Relaxed crystal structures

TlHgAs3S6 (P21/c), relaxed in r2SCAN+rVV10:
{"group": "P2_1/c", "cell": {"a": 5.973, "b": 11.426, "c": 17.111, "beta": 110.37}, "sites": [["Tl", "4e", 0.0668, 0.1164, 0.1847], ["Hg", "4e", 0.1741, 0.6017, 0.0971], ["As", "4e", 0.3159, 0.1592, 0.9179], ["As", "4e", 0.4082, 0.632, 0.9307], ["As", "4e", 0.4537, 0.1305, 0.7493], ["S", "4e", 0.0564, 0.6424, 0.9495], ["S", "4e", 0.2134, 0.6393, 0.7878], ["S", "4e", 0.2547, 0.1574, 0.3806], ["S", "4e", 0.3311, 0.6305, 0.6127], ["S", "4e", 0.3672, 0.5609, 0.2435], ["S", "4e", 0.4872, 0.1725, 0.0586]]}

RuAsS (P21), relaxed in r2SCAN+rVV10:
{"group": "P2_1", "cell": {"a": 5.939, "b": 5.922, "c": 6.04, "beta": 112.11}, "sites": [["Ru", "2a", 0.224, 0.005, 0.9488], ["Ru", "2a", 0.7711, 1.0014, 0.5336], ["As", "2a", 0.3513, 0.6296, 0.8821], ["As", "2a", 0.1638, 0.3741, 0.0677], ["S", "2a", 0.1529, 0.1382, 0.5794], ["S", "2a", 0.3455, 0.8764, 0.371]]}

As16S17 (P2), relaxed in r2SCAN+rVV10:
{"group": "P2", "cell": {"a": 10.204, "b": 9.999, "c": 8.58, "beta": 98.37}, "sites": [["As", "2e", 0.1577, 0.422, 0.1541], ["As", "2e", 0.9268, 0.1386, 0.1073], ["S", "1a", 0, 0.543, 0], ["S", "2e", 0.0496, 0.2677, 0.2816], ["S", "2e", 0.2372, 0.2775, 0.9907], ["As", "2e", 0.4807, 0.6951, 0.1986], ["As", "2e", 0.6439, 0.8801, 0.1364], ["S", "2e", 0.7074, 0.7881, 0.9217], ["S", "1c", 0.5, 0.5543, 0], ["S", "1c", 0.5, 0.0225, 0], ["As", "2e", 0.9695, 0.8401, 0.6947], ["As", "2e", 0.1387, 0.6565, 0.6447], ["S", "2e", 0.2132, 0.7464, 0.4357], ["S", "1b", 0, 0.5172, 0.5], ["S", "1b", 0, 0.98, 0.5], ["As", "2e", 0.4981, 0.2792, 0.7017], ["As", "2e", 0.6558, 0.0946, 0.6182], ["S", "2e", 0.6973, 0.1884, 0.3931], ["S", "1d", 0.5, 0.4217, 0.5], ["S", "1d", 0.5, 0.9544, 0.5]]}
